Na2Ca2AsP (P-4m2)

Na2Ca2AsP was modelled from NaCaP (F-43m; itself a constructed crystal) by replacing 50% of the P by As in an ordered pattern.

Our DFT code relaxed the cell in r2SCAN, with our DFT code's soft PAW datasets, plane waves to 500 eV, Gaussian smearing of 0.02 eV. That geometry also served for the hybrid HSE06 (our DFT code). A copy was also relaxed with PBEsol (our DFT code) and the machine-learned potential PET-OMat-S.

Computing times, on virtual CPUs of a shared AMD EPYC server
Method | k-points | One run
r2SCAN (our DFT code) | 6×6×4 | 44 s on 1 CPU
PBEsol (our DFT code) | 6×6×4 | 22 s on 1 CPU
MN15-L (VASP) | 6×6×4 | not given
r2SCAN+D3(BJ) (our DFT code) | 6×6×4 | 29 s on 1 CPU
B3PW91 (VASP) | 3×3×2 | not given
HSE06 (our DFT code) | 3×3×2 | 32 s on 1 CPU
PET-OMat-S | n/a | under 1 s on 1 CPU
One run is the wall time to compute the 6-atom cell from scratch, at fixed geometry with those k-points, plus any analysis of its bands, orbitals and charges, which differs between methods.

The formation energy's elemental references include orthorhombic P.

Tetragonal, P-4m2 (No. 115), with a = 4.835 Å, c = 6.840 Å
Na 2g (0, 1/2, 0.250)
As 1b (1/2, 1/2, 0)
P 1d (0, 0, 1/2)
Ca 2g (1/2, 0, 0.256)

Band gap (eV): r2SCAN gives 2.03, HSE06 gives 2.35, PBEsol gives 1.64
Formation energy (eV/atom): r2SCAN gives −1.022, PBEsol gives −0.830, PET-OMat-S gives −0.840
Volume per atom (Å³): r2SCAN gives 26.65, PBEsol gives 26.12, PET-OMat-S gives 27.04
Mean static permittivity: r2SCAN gives 9.4, PBEsol gives 10.4
Bulk modulus (GPa): PBEsol gives 37, PET-OMat-S gives 34
Long-wavelength refractive index: r2SCAN gives 2.35, PBEsol gives 2.51
Shear modulus (GPa): PBEsol gives 23, PET-OMat-S gives 23
Debye temperature from elasticity (K): PBEsol gives 344, PET-OMat-S gives 341

In r2SCAN the gap is indirect; the valence edge is mainly As p. The cohesive energies that follow leave out zero-point motion and spin-orbit coupling. Auxiliary-field quantum Monte Carlo (AFQMC, in our DFT code with VASP) gives a cohesive energy of 3.01 ± 0.08 eV/atom at the r2SCAN geometry, while PBEsol gives 3.14, r2SCAN gives 3.11, Hartree-Fock gives 1.85 and the RPA on Hartree-Fock's orbitals gives 2.77.

At 0 K, r2SCAN finds no imaginary vibration at the zone centre.